Relaxed structures: I41/amd Sn(110) on P63/mmc YSF(10-10)

10 cells of Sn(110) on 2 of YSF(10-10), with [1-10] along [1-210]; the film is strained by +4.9% and −2.4% in the plane and −0.4% along its normal. The learned potential PET-MAD placed the film on the substrate, for up to three pairs of terminations. DFT then relaxed up to 6 Å on each side of the interface, with the rest of the substrate held and the rest of the film rigid, and the same atoms of each slab alone.

The interface (F48S48Sn60Y48), relaxed in r2SCAN+rVV10:
204
Lattice="8.0533 0 0 0 16.708 0 0 0 46.08" pbc="T T F"
F 2.008 4.375 6.616
F 6.035 4.375 6.616
S 0.001 1.467 7.172
S 4.028 1.467 7.172
Y 4.019 4.144 7.526
Y 8.046 4.144 7.526
S 0.004 6.968 7.476
S 4.03 6.968 7.476
Y 2.014 0.692 8.695
Y 6.04 0.692 8.695
Y 2.016 8.198 8.675
Y 6.042 8.198 8.675
F 2.014 12.564 8.724
F 6.04 12.564 8.724
F 2.017 3.252 8.876
F 6.043 3.252 8.876
S 0.004 15.524 9.601
S 4.031 15.524 9.601
F 0.003 4.552 9.69
F 4.029 4.552 9.69
S 0 9.873 9.7
S 4.027 9.873 9.7
Y -0.001 12.713 9.858
Y 4.026 12.713 9.858
Y 2.012 4.185 10.98
Y 6.039 4.185 10.98
S 2.015 6.934 11.018
S 6.042 6.934 11.018
F 2.017 13.079 11.07
F 6.044 13.079 11.07
S 2.013 1.499 11.247
S 6.04 1.499 11.247
F 4.025 4.122 12.051
F 8.052 4.122 12.051
Y 0.002 8.441 12.092
Y 4.029 8.441 12.092
F 0.002 12.199 12.066
F 4.029 12.199 12.066
Y 0.001 16.642 12.105
Y 4.027 16.642 12.105
F 2.013 4.177 13.287
F 6.04 4.177 13.287
S 2.013 9.796 13.287
S 6.04 9.796 13.287
Y 2.013 12.531 13.287
Y 6.04 12.531 13.287
S 2.013 15.266 13.287
S 6.04 15.266 13.287
S 0 1.442 14.45
S 4.027 1.442 14.45
Y 0 4.177 14.45
Y 4.027 4.177 14.45
S 0 6.912 14.45
S 4.027 6.912 14.45
F 0 12.531 14.45
F 4.027 12.531 14.45
Y 2.013 0 15.612
Y 6.04 0 15.612
F 2.013 4.177 15.612
F 6.04 4.177 15.612
Y 2.013 8.354 15.612
Y 6.04 8.354 15.612
F 2.013 12.531 15.612
F 6.04 12.531 15.612
F 0 4.177 16.774
F 4.027 4.177 16.774
S 0 9.796 16.774
S 4.027 9.796 16.774
Y 0 12.531 16.774
Y 4.027 12.531 16.774
S 0 15.266 16.774
S 4.027 15.266 16.774
S 2.013 1.442 17.937
S 6.04 1.442 17.937
Y 2.013 4.177 17.937
Y 6.04 4.177 17.937
S 2.013 6.912 17.937
S 6.04 6.912 17.937
F 2.013 12.531 17.937
F 6.04 12.531 17.937
Y 0 0 19.099
Y 4.027 0 19.099
F 0 4.177 19.099
F 4.027 4.177 19.099
Y 0 8.354 19.099
Y 4.027 8.354 19.099
F 0 12.531 19.099
F 4.027 12.531 19.099
F 2.013 4.177 20.262
F 6.04 4.177 20.262
S 2.013 9.796 20.262
S 6.04 9.796 20.262
Y 2.013 12.531 20.262
Y 6.04 12.531 20.262
S 2.013 15.266 20.262
S 6.04 15.266 20.262
S 0 1.442 21.424
S 4.027 1.442 21.424
Y 0 4.177 21.424
Y 4.027 4.177 21.424
S 0 6.912 21.424
S 4.027 6.912 21.424
F 0 12.531 21.424
F 4.027 12.531 21.424
Y 2.009 0.03 22.616
Y 6.035 0.016 22.608
F 6.042 4.535 22.621
F 2.007 4.555 22.625
Y 2.018 8.299 22.62
Y 6.05 8.312 22.615
F 2.007 12.703 22.62
F 6.04 12.685 22.609
F 0.004 3.7 23.633
F 4.017 3.726 23.625
S 0.015 9.765 23.747
S 4.039 9.786 23.708
Y 4.018 12.527 23.712
Y 8.048 12.504 23.715
S 4.013 15.267 23.676
S 8.052 15.258 23.688
Y 2.019 4.116 24.829
Y 6.039 4.118 24.823
S 6.078 6.901 24.949
F 2.021 12.1 24.916
F 6.004 12.174 24.91
S 2.001 1.37 25.036
S 5.993 1.367 24.983
S 2.065 6.892 25.003
F 4.044 4.249 25.941
F 8.043 4.322 25.934
F 0.005 13.031 25.892
F 3.986 13.14 25.891
Y 0.043 8.394 26.122
Y 4.066 8.466 26.084
Y 4.008 16.468 26.119
Y 8.011 16.518 26.088
Y 2.014 12.551 27.098
Y 6.013 12.61 27.085
S 2.051 9.809 27.242
S 6.105 9.9 27.163
S 6.031 15.256 27.361
S 1.954 15.293 27.473
F 0.016 12.4 28.203
F 4.003 12.354 28.167
Sn 7.461 1.781 28.608
Sn 4.945 6.609 28.554
Sn 4.468 1.597 28.748
Sn 0.583 4.358 28.836
Sn 3.491 4.242 28.955
Sn 7.855 7.099 29.195
Sn 7.558 10.144 29.706
Sn 3.512 8.79 29.844
Sn 0.656 16.077 29.907
Sn 4.501 14.438 30.438
Sn 2.711 1.113 31.035
Sn 6.243 2.636 31.135
Sn 5.964 5.731 31.309
Sn 1.965 10.8 31.37
Sn 6.025 12.118 31.387
Sn 1.754 13.768 31.422
Sn 1.933 3.95 31.512
Sn 1.724 7.118 31.514
Sn 5.802 8.834 31.741
Sn 6.176 16.419 31.669
Sn 0.232 9.123 33.378
Sn 4.149 10.834 33.415
Sn 0.091 2.479 33.545
Sn 4.13 4.035 33.48
Sn 8.03 12.373 33.538
Sn 4.097 14.072 33.519
Sn 4.001 0.62 33.613
Sn 0.029 5.674 33.599
Sn 3.987 7.279 33.624
Sn 0.16 15.558 33.559
Sn 6.338 0.581 35.538
Sn 2.311 2.252 35.538
Sn 6.338 3.923 35.538
Sn 2.311 5.594 35.538
Sn 6.338 7.264 35.538
Sn 2.311 8.935 35.538
Sn 6.338 10.606 35.538
Sn 2.311 12.277 35.538
Sn 6.338 13.948 35.538
Sn 2.311 15.619 35.538
Sn 0.414 0.819 37.647
Sn 4.44 2.49 37.647
Sn 0.414 4.161 37.647
Sn 4.44 5.832 37.647
Sn 0.414 7.503 37.647
Sn 4.44 9.173 37.647
Sn 0.414 10.844 37.647
Sn 4.44 12.515 37.647
Sn 0.414 14.186 37.647
Sn 4.44 15.857 37.647
Sn 2.657 0.719 39.56
Sn 6.684 2.39 39.56
Sn 2.657 4.061 39.56
Sn 6.684 5.732 39.56
Sn 2.657 7.402 39.56
Sn 6.684 9.073 39.56
Sn 2.657 10.744 39.56
Sn 6.684 12.415 39.56
Sn 2.657 14.086 39.56
Sn 6.684 15.757 39.56

The strained slab of I41/amd Sn(110) alone (Sn60), relaxed in r2SCAN+rVV10:
60
Lattice="8.0533 0 0 0 16.708 0 0 0 24" pbc="T T F"
Sn 7.676 0.706 7.015
Sn 3.649 2.376 7.015
Sn 7.676 4.047 7.015
Sn 3.648 5.719 7.015
Sn 7.676 7.389 7.015
Sn 3.648 9.06 7.015
Sn 7.674 10.73 7.015
Sn 3.648 12.401 7.015
Sn 7.673 14.073 7.016
Sn 3.649 15.745 7.014
Sn 1.904 0.685 8.902
Sn 5.931 2.355 8.901
Sn 1.905 4.026 8.901
Sn 5.931 5.697 8.901
Sn 1.904 7.368 8.902
Sn 5.93 9.038 8.902
Sn 1.903 10.709 8.902
Sn 5.93 12.38 8.902
Sn 1.904 14.052 8.9
Sn 5.93 15.723 8.903
Sn 4.111 0.771 11.031
Sn 0.084 2.442 11.031
Sn 4.112 4.113 11.03
Sn 0.084 5.783 11.03
Sn 4.111 7.454 11.031
Sn 0.084 9.125 11.031
Sn 4.111 10.796 11.03
Sn 0.085 12.467 11.03
Sn 4.111 14.137 11.03
Sn 0.084 15.808 11.03
Sn 6.371 0.67 13.019
Sn 2.344 2.341 13.019
Sn 6.371 4.011 13.019
Sn 2.344 5.682 13.019
Sn 6.371 7.353 13.019
Sn 2.344 9.024 13.019
Sn 6.371 10.694 13.019
Sn 2.344 12.365 13.019
Sn 6.371 14.036 13.019
Sn 2.344 15.707 13.019
Sn 0.447 0.908 15.128
Sn 4.473 2.579 15.128
Sn 0.447 4.249 15.128
Sn 4.473 5.92 15.128
Sn 0.447 7.591 15.128
Sn 4.473 9.262 15.128
Sn 0.447 10.932 15.128
Sn 4.473 12.603 15.128
Sn 0.447 14.274 15.128
Sn 4.473 15.945 15.128
Sn 2.69 0.808 17.042
Sn 6.717 2.478 17.042
Sn 2.69 4.149 17.042
Sn 6.717 5.82 17.042
Sn 2.69 7.491 17.042
Sn 6.717 9.162 17.042
Sn 2.69 10.833 17.042
Sn 6.717 12.503 17.042
Sn 2.69 14.174 17.042
Sn 6.717 15.845 17.042
